Relaxed surfaces of Gd2Mn2O7 (Fd-3m)

Miller indices refer to the conventional cell with roughly a = 10.0 Å. A slab's termination, or an adsorbate's site, needn't be the most stable one. Unless it was free, the lattice is the bulk crystal's, which may come from another functional.

A (211) slab (24 Gd, 24 Mn and 84 O atoms, net moment 240 μB), relaxed in r2SCAN:
132
Lattice="7.0633 0 0 0 17.3015 0 0 0 27.614" pbc="T T F"
O 0.37 14.7 7.644
O 2.88 15.355 7.689
Gd 4.011 9.087 8.006
O 3.097 11.029 8.086
O 0.418 11.261 8.106
Mn 3.591 16.821 8.078
O 5.218 16.615 8.262
O 2.271 7.928 8.412
O 1.771 3.7 8.521
O 5.295 3.904 8.581
Gd 5.46 14.078 8.557
Mn 1.589 14.381 8.807
Gd 1.756 5.848 8.908
Mn 5.282 5.648 9.176
O 5.255 7.532 9.184
O 5.284 11.937 9.204
O 3.074 0.567 9.358
O 3.158 13.416 9.474
O 0.322 0.569 9.643
Gd 0.054 2.908 9.678
Mn 7.044 11.471 9.747
Mn 3.499 11.563 9.738
O 0.324 13.377 9.723
Gd 3.476 3.015 9.75
O 3.627 5.367 9.932
O 6.939 5.403 9.925
O 6.656 9.659 10.009
O 3.887 9.676 10.088
O 1.743 15.456 10.299
O 1.736 11.118 10.423
Gd 1.635 8.754 10.519
O 5.31 15.052 10.529
O 5.266 2.136 10.716
Gd 5.473 17.272 10.744
Mn 1.663 0.079 10.766
Mn 5.311 8.624 10.829
O 1.801 1.9 11.173
O 1.757 6.3 11.249
O 3.912 7.617 11.619
O 6.712 7.64 11.59
O 3.866 12.02 11.615
O 6.668 11.956 11.642
Gd 3.494 14.438 11.644
Mn 0.024 5.791 11.833
Mn 3.491 5.805 11.843
Gd 6.969 14.345 11.833
O 3.211 16.88 11.914
O 0.362 3.889 11.953
O 3.158 3.906 11.984
O 0.373 16.845 11.997
O 5.294 5.293 12.299
O 5.289 9.651 12.436
O 1.751 9.325 12.667
Mn 1.765 2.879 12.801
Gd 5.331 2.856 12.779
Gd 1.777 11.518 12.772
Mn 5.273 11.554 12.778
O 1.763 13.714 12.772
O 5.322 0.417 13.178
O 5.27 13.434 13.194
O 0.35 1.868 13.626
O 3.188 1.871 13.584
O 0.297 6.205 13.614
O 3.2 6.197 13.615
Mn 3.547 17.291 13.736
Gd 3.525 8.632 13.775
Gd 7.057 8.67 13.839
Mn 0.015 0.011 13.878
O 3.828 11.097 14
O 6.732 11.104 13.999
O 3.882 15.433 13.988
O 6.72 15.43 14.03
O 1.738 3.867 14.42
O 1.79 16.885 14.436
O 5.294 3.587 14.842
Mn 1.741 5.748 14.836
Gd 5.309 5.783 14.842
Gd 1.799 14.445 14.835
Mn 5.296 14.423 14.813
O 5.282 7.976 14.947
O 1.757 7.65 15.178
O 1.762 12.008 15.315
O 3.904 0.457 15.617
O 6.689 13.396 15.63
O 6.742 0.421 15.7
O 3.893 13.412 15.661
Gd 3.438 2.956 15.782
Mn 3.556 11.51 15.781
Mn 7.023 11.497 15.771
Gd 7.025 2.863 15.97
O 0.334 5.281 15.999
O 3.136 5.346 15.972
O 0.38 9.684 15.995
O 3.181 9.662 16.024
O 5.289 11.002 16.365
O 5.333 15.402 16.441
Mn 1.78 8.677 16.785
Mn 5.195 17.222 16.848
Gd 1.942 0.029 16.87
O 1.734 15.165 16.899
O 1.779 2.25 17.085
Gd 5.167 8.547 17.095
O 5.267 6.184 17.191
O 5.274 1.845 17.315
O 0.355 7.625 17.526
O 3.124 7.643 17.605
O 0.096 11.935 17.682
O 3.407 11.899 17.689
O 3.856 3.924 17.892
Mn 7.031 5.738 17.876
Mn 3.513 5.83 17.867
Gd 7.007 14.286 17.864
Gd 3.585 14.393 17.936
O 3.854 16.732 17.971
O 6.689 3.885 18.14
O 6.606 16.735 18.256
O 1.752 5.365 18.41
O 1.723 9.769 18.43
Mn 1.75 11.654 18.438
Gd 5.288 11.453 18.706
Mn 5.12 2.92 18.807
O 1.763 13.397 19.033
Gd 1.928 3.224 19.057
O 5.303 13.602 19.093
O 5.803 9.374 19.202
O 1.686 0.686 19.352
Mn 0.06 0.48 19.536
O 3.95 6.041 19.508
O 6.628 6.273 19.528
Gd 0.479 8.214 19.608
O 6.412 1.947 19.925
O 3.901 2.602 19.97
